Relaxed structures from a DFT study of Si on Ga's site at the threading edge (a-type) dislocation in GaN (P63mc)

They can include metastable forms and reference structures, such as a clean host or a free molecule. Learned potentials proposed many of the starting structures, and made any amorphous part.

The defect in the dipole's cell (Ga339N340Si, charge -1), relaxed in r2SCAN:
680
Lattice="27.1054 0 -0.0001 1.511 27.6512 -0.0001 0 0 10.3674" pbc="T T T"
Ga 26.241 1.749 -0.001
Ga 12.818 1.77 0
Ga 2.552 1.937 0
Ga 9.423 1.95 0
Ga 4.119 4.735 0.001
Ga 7.865 4.754 0.002
Ga 17.978 9.815 -0.001
Ga 21.072 9.776 -0.001
Ga 14.911 9.941 0.001
Ga 24.162 9.85 0
Ga 27.193 10.039 0.001
Ga 11.897 10.129 0.001
Ga 16.493 12.689 0
Ga 13.503 12.896 -0.001
Ga 10.528 13.122 0.001
Ga 4.452 13.262 0
Ga 7.515 13.283 0.001
Ga 24.031 15.429 0.003
Ga 12.08 15.861 0.002
Ga 2.898 15.969 0.002
Ga 9.047 16.011 0.004
Ga 5.97 16.051 0.003
Ga 13.691 18.607 0
Ga 10.617 18.745 0.004
Ga 4.38 18.792 0.002
Ga 7.505 18.813 0.003
Ga 15.436 21.312 0.007
Ga 26.632 21.362 0.003
Ga 2.703 21.494 0.001
Ga 9.101 21.545 0.002
Ga 12.283 21.455 0.002
Ga 5.902 21.56 0.002
Ga 21.014 23.628 0
Ga 17.497 23.901 0.001
Ga 14.117 24.094 0.001
Ga 10.794 24.236 0.001
Ga 4.204 24.251 -0.001
Ga 7.503 24.291 0
Ga 15.932 26.663 0.002
Ga 26.136 26.655 0
Ga 2.444 26.848 0
Ga 12.544 26.847 0.001
Ga 5.833 26.999 -0.001
Ga 9.17 26.998 0
N 22.489 18.081 1.704
N 17.978 9.817 1.945
N 21.076 9.779 1.943
N 24.169 9.856 1.944
N 14.906 9.951 1.948
N 27.209 10.049 1.943
N 11.878 10.143 1.947
N 3.034 10.372 1.925
N 8.942 10.416 1.927
N 5.987 10.647 1.903
N 19.527 12.564 1.931
N 22.573 12.58 1.932
N 16.501 12.701 1.941
N 25.583 12.771 1.938
N 13.508 12.913 1.945
N 1.436 13.063 1.937
N 10.532 13.133 1.94
N 4.438 13.289 1.932
N 7.526 13.311 1.932
N 21.041 15.288 1.898
N 18.044 15.423 1.931
N 24.026 15.457 1.929
N 15.081 15.682 1.941
N 26.975 15.778 1.939
N 12.085 15.877 1.944
N 2.888 15.986 1.94
N 9.056 16.028 1.943
N 5.97 16.065 1.942
N 19.575 18.094 1.898
N 16.688 18.439 1.925
N 25.365 18.497 1.92
N 13.676 18.622 1.944
N 1.287 18.691 1.94
N 4.384 18.799 1.946
N 7.508 18.819 1.948
N 10.616 18.756 1.948
N 18.533 21.159 1.941
N 23.511 21.162 1.918
N 19.519 1.522 1.964
N 16.192 1.582 1.965
N 22.853 1.567 1.964
N 12.814 1.748 1.966
N 26.246 1.724 1.964
N 2.558 1.913 1.967
N 9.417 1.93 1.968
N 5.991 2.092 1.975
N 17.882 4.274 1.96
N 21.162 4.259 1.959
N 24.467 4.331 1.961
N 14.587 4.369 1.962
N 0.726 4.493 1.964
N 11.241 4.536 1.965
N 4.165 4.708 1.973
N 7.816 4.728 1.974
N 19.523 7.007 1.953
N 22.73 7.028 1.953
N 16.324 7.073 1.955
N 25.951 7.141 1.955
N 13.121 7.21 1.957
N 2.09 7.357 1.953
N 9.892 7.412 1.955
N 5.21 7.794 1.953
N 6.779 7.806 1.954
N 15.444 21.31 1.962
N 26.618 21.347 1.958
N 2.699 21.487 1.954
N 9.103 21.541 1.956
N 12.288 21.454 1.956
N 5.903 21.554 1.955
N 21.028 23.614 1.977
N 17.487 23.888 1.967
N 24.569 23.889 1.963
N 14.114 24.072 1.962
N 27.97 24.087 1.96
N 4.204 24.229 1.96
N 10.795 24.219 1.962
N 7.503 24.275 1.961
N 19.347 26.448 1.969
N 22.712 26.446 1.969
N 15.93 26.64 1.967
N 26.141 26.631 1.964
N 2.445 26.818 1.964
N 12.544 26.822 1.965
N 5.83 26.974 1.967
N 9.173 26.975 1.967
Ga 22.131 19.953 2.35
Ga 19.894 19.938 2.42
Ga 21.038 17.093 2.524
Ga 24.005 17.293 2.535
Ga 17.849 0.657 2.59
Ga 21.188 0.654 2.59
Ga 14.469 0.824 2.593
Ga 24.58 0.815 2.592
Ga 0.885 1.001 2.594
Ga 11.081 1.007 2.595
Ga 4.305 1.175 2.592
Ga 7.677 1.177 2.592
Ga 16.218 3.43 2.592
Ga 19.518 3.369 2.591
Ga 22.826 3.413 2.591
Ga 12.881 3.587 2.593
Ga 26.18 3.56 2.592
Ga 2.479 3.751 2.597
Ga 9.498 3.771 2.598
Ga 5.993 3.969 2.598
Ga 17.908 6.118 2.592
Ga 21.132 6.102 2.592
Ga 14.688 6.214 2.592
Ga 24.369 6.172 2.591
Ga 0.524 6.329 2.591
Ga 11.45 6.376 2.592
Ga 3.815 6.53 2.593
Ga 8.175 6.553 2.595
Ga 19.519 8.848 2.593
Ga 16.404 8.916 2.595
Ga 22.647 8.867 2.593
Ga 25.754 8.977 2.595
Ga 13.325 9.055 2.597
Ga 1.698 9.183 2.598
Ga 10.292 9.245 2.598
Ga 4.61 9.551 2.592
Ga 7.378 9.568 2.592
Ga 21.055 11.61 2.589
Ga 17.981 11.653 2.591
Ga 24.13 11.689 2.591
Ga 14.946 11.798 2.594
Ga 27.151 11.892 2.592
Ga 11.948 11.996 2.594
Ga 3.007 12.194 2.593
Ga 8.974 12.238 2.594
Ga 5.988 12.404 2.594
Ga 19.513 14.386 2.584
Ga 22.57 14.397 2.587
Ga 16.498 14.54 2.59
Ga 25.585 14.603 2.593
Ga 13.526 14.766 2.591
Ga 1.438 14.896 2.591
Ga 10.53 14.967 2.594
Ga 4.447 15.095 2.595
Ga 7.507 15.116 2.596
Ga 18.056 17.254 2.575
Ga 15.133 17.536 2.584
Ga 26.932 17.62 2.586
Ga 12.113 17.717 2.592
Ga 2.861 17.81 2.592
Ga 5.952 17.887 2.594
Ga 9.051 17.853 2.595
Ga 16.946 20.262 2.59
Ga 25.11 20.313 2.59
Ga 1.14 20.517 2.592
Ga 13.831 20.454 2.595
Ga 4.317 20.627 2.592
Ga 7.502 20.649 2.593
Ga 10.678 20.587 2.593
Ga 19.133 22.897 2.587
Ga 22.914 22.903 2.58
Ga 15.742 23.122 2.588
Ga 26.329 23.156 2.585
Ga 2.569 23.314 2.588
Ga 12.42 23.283 2.59
Ga 5.865 23.387 2.59
Ga 9.138 23.375 2.591
Ga 21.028 25.515 2.583
Ga 17.59 25.711 2.593
Ga 24.47 25.714 2.589
Ga 14.196 25.899 2.593
Ga 27.887 25.912 2.592
Ga 4.168 26.066 2.591
Ga 7.503 26.116 2.591
Ga 10.83 26.057 2.592
N 21.051 17.018 4.439
N 21.826 19.86 4.447
N 17.912 6.122 4.546
N 21.126 6.108 4.545
N 14.711 6.214 4.545
N 24.345 6.177 4.544
N 0.444 6.321 4.541
N 11.534 6.363 4.543
N 3.559 6.49 4.523
N 8.437 6.511 4.524
N 19.516 8.841 4.538
N 16.405 8.905 4.539
N 22.642 8.86 4.537
N 13.342 9.039 4.539
N 25.739 8.966 4.536
N 1.661 9.164 4.533
N 10.333 9.221 4.535
N 4.538 9.536 4.504
N 7.453 9.553 4.505
N 17.972 11.633 4.531
N 21.056 11.595 4.529
N 24.139 11.672 4.529
N 14.939 11.78 4.536
N 27.157 11.878 4.533
N 11.943 11.975 4.537
N 3.004 12.188 4.524
N 8.979 12.231 4.526
N 5.989 12.367 4.514
N 19.506 14.355 4.517
N 22.587 14.373 4.519
N 16.494 14.526 4.528
N 25.59 14.596 4.529
N 13.516 14.743 4.536
N 1.446 14.883 4.53
N 10.522 14.953 4.535
N 4.454 15.077 4.529
N 7.5 15.098 4.531
N 18.086 17.248 4.505
N 23.986 17.296 4.463
N 15.146 17.516 4.533
N 26.922 17.606 4.531
N 12.115 17.704 4.54
N 2.859 17.8 4.536
N 9.047 17.843 4.539
N 5.949 17.88 4.538
N 20.251 19.86 4.472
N 17.113 20.246 4.543
N 24.957 20.298 4.541
N 28.197 20.515 4.546
N 4.302 20.629 4.546
N 10.691 20.586 4.548
N 7.5 20.651 4.547
N 17.844 0.687 4.558
N 21.193 0.686 4.558
N 14.468 0.849 4.557
N 24.581 0.845 4.556
N 0.884 1.031 4.558
N 11.081 1.032 4.559
N 4.31 1.208 4.562
N 7.672 1.208 4.563
N 16.218 3.449 4.553
N 19.518 3.388 4.553
N 22.825 3.435 4.553
N 12.889 3.603 4.554
N 26.173 3.581 4.553
N 2.466 3.767 4.561
N 9.511 3.782 4.562
N 5.993 4.029 4.574
N 13.885 20.448 4.551
N 19.2 22.937 4.558
N 22.862 22.941 4.555
N 15.769 23.133 4.555
N 26.306 23.171 4.551
N 2.561 23.33 4.551
N 12.427 23.295 4.554
N 5.862 23.401 4.551
N 9.138 23.387 4.552
N 21.03 25.565 4.563
N 17.597 25.736 4.561
N 24.467 25.743 4.558
N 14.199 25.922 4.558
N 27.884 25.94 4.556
N 4.17 26.094 4.557
N 7.502 26.137 4.556
N 10.827 26.081 4.558
Ga 4.884 7.712 5.088
Ga 7.11 7.729 5.089
Ga 22.412 18.128 5.146
Ga 19.518 1.541 5.182
Ga 16.19 1.603 5.183
Ga 22.854 1.592 5.182
Ga 26.241 1.748 5.183
Ga 12.819 1.767 5.184
Ga 2.551 1.935 5.184
Ga 9.425 1.947 5.184
Ga 5.992 2.123 5.181
Ga 17.882 4.286 5.181
Ga 21.159 4.273 5.181
Ga 24.459 4.348 5.18
Ga 14.594 4.381 5.181
Ga 0.705 4.505 5.178
Ga 11.264 4.544 5.179
Ga 4.118 4.734 5.185
Ga 7.866 4.753 5.186
Ga 19.521 7.012 5.182
Ga 22.716 7.033 5.181
Ga 16.336 7.075 5.181
Ga 25.906 7.143 5.18
Ga 13.169 7.208 5.18
Ga 1.942 7.349 5.18
Ga 10.043 7.4 5.181
Ga 17.975 9.812 5.184
Ga 21.073 9.776 5.183
Ga 14.913 9.945 5.184
Ga 24.162 9.851 5.184
Ga 27.192 10.043 5.184
Ga 11.897 10.13 5.185
Ga 3.011 10.372 5.18
Ga 8.969 10.414 5.181
Ga 5.989 10.572 5.17
Ga 19.521 12.555 5.182
Ga 22.578 12.571 5.181
Ga 16.499 12.698 5.183
Ga 25.586 12.767 5.182
Ga 13.504 12.898 5.184
Ga 1.443 13.055 5.183
Ga 10.529 13.123 5.185
Ga 4.451 13.263 5.184
Ga 7.515 13.284 5.185
Ga 21.04 15.281 5.174
Ga 18.055 15.434 5.177
Ga 24.015 15.483 5.168
Ga 15.082 15.669 5.182
Ga 26.981 15.768 5.181
Ga 12.082 15.863 5.186
Ga 2.895 15.971 5.185
Ga 9.048 16.012 5.188
Ga 5.97 16.053 5.186
Ga 19.662 18.108 5.153
Ga 16.739 18.418 5.19
Ga 25.32 18.474 5.179
Ga 13.703 18.604 5.188
Ga 1.27 18.68 5.186
Ga 10.623 18.745 5.189
Ga 4.377 18.793 5.187
Ga 7.506 18.813 5.188
Ga 18.86 21.094 5.18
Ga 23.197 21.103 5.179
Ga 15.567 21.285 5.182
Ga 26.511 21.331 5.175
Ga 12.33 21.448 5.185
Ga 2.663 21.488 5.183
Ga 9.113 21.542 5.185
Ga 5.894 21.558 5.185
Ga 21.027 23.677 5.188
Ga 17.521 23.883 5.19
Ga 24.54 23.894 5.187
Ga 14.137 24.076 5.185
Ga 27.95 24.098 5.183
Ga 4.198 24.244 5.183
Ga 10.803 24.229 5.184
Ga 7.504 24.287 5.184
Ga 19.344 26.476 5.183
Ga 22.714 26.476 5.181
Ga 15.938 26.656 5.186
Ga 26.134 26.654 5.185
Ga 2.44 26.841 5.184
Ga 12.55 26.839 5.185
Ga 5.832 26.995 5.183
Ga 9.172 26.994 5.184
N 22.496 18.115 7.037
N 19.519 1.522 7.147
N 16.192 1.582 7.149
N 22.853 1.567 7.148
N 12.815 1.748 7.149
N 26.246 1.723 7.148
N 17.882 4.274 7.144
N 21.162 4.26 7.143
N 24.467 4.331 7.144
N 14.588 4.369 7.146
N 0.725 4.493 7.147
N 11.241 4.536 7.149
N 19.523 7.008 7.137
N 22.73 7.029 7.137
N 16.324 7.073 7.139
N 25.951 7.141 7.138
N 13.121 7.21 7.141
N 2.089 7.357 7.137
N 9.892 7.412 7.139
N 5.21 7.794 7.137
N 6.779 7.805 7.138
N 17.978 9.818 7.129
N 21.077 9.78 7.127
N 24.168 9.857 7.128
N 14.907 9.952 7.131
N 27.209 10.049 7.127
N 11.878 10.143 7.131
N 3.034 10.372 7.109
N 8.942 10.416 7.11
N 5.987 10.647 7.087
N 19.528 12.567 7.118
N 22.574 12.584 7.115
N 16.503 12.704 7.123
N 25.583 12.771 7.121
N 13.509 12.914 7.129
N 1.437 13.062 7.121
N 10.533 13.133 7.124
N 4.438 13.289 7.115
N 7.526 13.311 7.116
N 21.041 15.309 7.105
N 18.046 15.431 7.105
N 24.031 15.477 7.106
N 15.081 15.684 7.125
N 26.981 15.777 7.121
N 12.086 15.878 7.128
N 2.89 15.986 7.123
N 9.057 16.028 7.126
N 5.971 16.065 7.125
N 19.591 18.108 7.059
N 16.695 18.441 7.124
N 25.366 18.486 7.122
N 13.681 18.62 7.129
N 1.291 18.691 7.126
N 4.386 18.798 7.13
N 7.509 18.819 7.132
N 10.619 18.756 7.132
N 18.59 21.145 7.086
N 23.471 21.143 7.098
N 15.467 21.305 7.122
N 26.611 21.346 7.114
N 2.697 21.487 7.132
N 9.106 21.541 7.137
N 12.296 21.453 7.134
N 5.903 21.554 7.136
N 14.116 24.069 7.145
N 27.969 24.085 7.142
N 4.204 24.229 7.143
N 10.796 24.218 7.145
N 7.504 24.275 7.144
N 15.931 26.638 7.149
N 26.14 26.63 7.149
N 2.445 26.818 7.147
N 12.544 26.821 7.148
N 5.83 26.974 7.15
N 2.558 1.913 7.151
N 9.417 1.929 7.152
N 5.992 2.092 7.158
N 4.165 4.708 7.156
N 7.816 4.728 7.158
N 21.031 23.62 7.166
N 17.491 23.881 7.152
N 24.567 23.884 7.151
N 19.348 26.448 7.155
N 22.713 26.447 7.153
N 9.174 26.975 7.15
Ga 21.049 17.122 7.738
Ga 17.85 0.656 7.775
Ga 21.188 0.654 7.774
Ga 14.469 0.823 7.777
Ga 24.58 0.814 7.776
Ga 0.885 1.001 7.777
Ga 11.081 1.006 7.778
Ga 4.305 1.174 7.775
Ga 7.677 1.177 7.775
Ga 16.218 3.43 7.776
Ga 19.518 3.369 7.775
Ga 22.826 3.413 7.775
Ga 12.882 3.587 7.777
Ga 26.18 3.56 7.776
Ga 2.479 3.751 7.781
Ga 9.498 3.771 7.781
Ga 5.993 3.969 7.782
Ga 17.909 6.118 7.776
Ga 21.132 6.102 7.775
Ga 14.688 6.214 7.776
Ga 24.369 6.172 7.775
Ga 0.524 6.329 7.775
Ga 11.45 6.377 7.776
Ga 3.815 6.53 7.777
Ga 8.175 6.553 7.779
Ga 19.519 8.849 7.777
Ga 16.404 8.917 7.778
Ga 22.647 8.868 7.777
Ga 25.754 8.978 7.779
Ga 13.325 9.055 7.78
Ga 1.698 9.183 7.781
Ga 10.293 9.245 7.782
Ga 4.61 9.551 7.775
Ga 7.378 9.568 7.775
Ga 21.056 11.613 7.773
Ga 17.982 11.655 7.775
Ga 24.129 11.691 7.775
Ga 14.947 11.799 7.777
Ga 27.151 11.893 7.775
Ga 11.948 11.997 7.777
Ga 3.007 12.194 7.777
Ga 8.974 12.238 7.778
Ga 5.989 12.404 7.777
Ga 19.512 14.393 7.764
Ga 22.577 14.406 7.761
Ga 16.503 14.545 7.772
Ga 25.585 14.606 7.765
Ga 13.527 14.767 7.776
Ga 1.441 14.895 7.775
Ga 10.531 14.967 7.778
Ga 4.448 15.095 7.779
Ga 7.508 15.116 7.78
Ga 18.079 17.264 7.769
Ga 23.999 17.299 7.767
Ga 15.137 17.536 7.777
Ga 26.939 17.615 7.771
Ga 12.116 17.718 7.778
Ga 2.863 17.81 7.777
Ga 5.953 17.887 7.778
Ga 9.052 17.853 7.779
Ga 19.907 19.938 7.809
Ga 22.169 19.91 7.807
Ga 16.973 20.272 7.78
Ga 25.108 20.319 7.764
Ga 1.136 20.52 7.767
Ga 13.843 20.456 7.769
Ga 4.317 20.627 7.772
Ga 7.503 20.649 7.774
Ga 10.682 20.588 7.773
Ga 19.137 22.882 7.784
Ga 22.909 22.884 7.776
Ga 15.743 23.116 7.771
Ga 26.33 23.151 7.768
Ga 2.569 23.313 7.771
Ga 12.421 23.281 7.772
Ga 5.865 23.386 7.773
Ga 9.138 23.374 7.774
Ga 21.029 25.512 7.774
Ga 17.591 25.707 7.775
Ga 24.469 25.71 7.773
Ga 14.197 25.898 7.775
Ga 27.887 25.911 7.773
Ga 4.168 26.066 7.774
Ga 7.503 26.116 7.774
Ga 10.831 26.057 7.775
N 17.846 0.682 9.743
N 21.192 0.68 9.742
N 24.581 0.846 9.739
N 14.466 0.855 9.74
N 0.886 1.036 9.741
N 11.079 1.037 9.742
N 4.311 1.211 9.746
N 7.671 1.212 9.746
N 16.219 3.447 9.737
N 19.518 3.386 9.737
N 22.824 3.433 9.736
N 12.888 3.605 9.738
N 26.172 3.582 9.737
N 2.467 3.768 9.745
N 9.51 3.784 9.746
N 17.913 6.122 9.73
N 21.126 6.108 9.729
N 14.712 6.214 9.729
N 24.345 6.177 9.728
N 0.444 6.321 9.725
N 11.534 6.364 9.726
N 3.56 6.49 9.706
N 8.437 6.511 9.707
N 19.516 8.841 9.721
N 16.407 8.906 9.722
N 22.641 8.86 9.721
N 13.341 9.037 9.722
N 25.739 8.965 9.719
N 1.662 9.162 9.716
N 10.333 9.221 9.719
N 4.539 9.535 9.687
N 7.453 9.552 9.688
N 17.977 11.639 9.715
N 21.055 11.595 9.712
N 24.138 11.672 9.714
N 14.936 11.773 9.719
N 27.161 11.872 9.715
N 11.942 11.973 9.721
N 3.005 12.186 9.708
N 8.979 12.23 9.71
N 5.99 12.366 9.698
N 19.52 14.378 9.698
N 22.586 14.37 9.693
N 16.483 14.507 9.711
N 25.603 14.582 9.705
N 13.512 14.74 9.72
N 1.449 14.881 9.714
N 10.52 14.951 9.719
N 4.456 15.075 9.713
N 7.5 15.097 9.714
N 21.161 17.118 9.707
N 18.071 17.194 9.694
N 23.949 17.253 9.738
N 15.131 17.509 9.72
N 26.92 17.597 9.714
N 12.106 17.701 9.724
N 2.862 17.796 9.72
N 9.042 17.841 9.723
N 5.95 17.877 9.722
N 22.531 19.617 9.674
N 19.653 19.815 9.654
N 16.872 20.28 9.72
N 25.189 20.34 9.707
N 1.166 20.518 9.723
N 13.8 20.452 9.726
N 4.324 20.628 9.726
N 10.664 20.586 9.728
N 7.498 20.65 9.728
N 22.896 22.899 9.745
N 15.732 23.153 9.742
N 26.338 23.191 9.737
N 2.573 23.336 9.736
N 12.412 23.302 9.738
N 5.865 23.403 9.735
N 9.134 23.39 9.736
N 17.586 25.75 9.742
N 24.469 25.742 9.741
N 14.19 25.936 9.74
N 27.892 25.953 9.737
N 4.173 26.099 9.74
N 7.502 26.14 9.739
N 10.823 26.087 9.741
N 5.993 4.031 9.758
N 19.143 22.942 9.751
N 21.031 25.539 9.752
Ga 4.884 7.712 10.271
Ga 7.11 7.729 10.273
Ga 21.055 15.302 10.348
Ga 19.619 18.144 10.343
Si 22.5 18.086 10.3
Ga 16.734 18.431 10.341
Ga 25.332 18.508 10.343
Ga 23.438 21.073 10.337
Ga 19.519 1.538 10.365
Ga 16.19 1.602 10.366
Ga 22.852 1.589 10.365
Ga 5.992 2.125 10.365
Ga 17.882 4.286 10.365
Ga 21.158 4.273 10.365
Ga 24.459 4.347 10.364
Ga 14.595 4.381 10.364
Ga 0.705 4.506 10.362
Ga 11.263 4.545 10.362
Ga 19.521 7.012 10.365
Ga 22.716 7.033 10.365
Ga 16.337 7.075 10.365
Ga 25.905 7.142 10.363
Ga 13.168 7.207 10.364
Ga 1.943 7.348 10.364
Ga 10.043 7.4 10.365
Ga 3.011 10.371 10.364
Ga 8.969 10.414 10.365
Ga 5.99 10.572 10.353
Ga 19.527 12.566 10.363
Ga 22.575 12.569 10.364
Ga 25.592 12.757 10.365
Ga 1.444 13.053 10.366
Ga 18.039 15.415 10.365
Ga 15.08 15.666 10.363
Ga 26.984 15.764 10.366
Ga 1.274 18.68 10.365
Ga 18.607 21.1 10.355
Ga 24.553 23.893 10.364
Ga 27.967 24.117 10.366
Ga 19.344 26.467 10.364
Ga 22.712 26.466 10.364
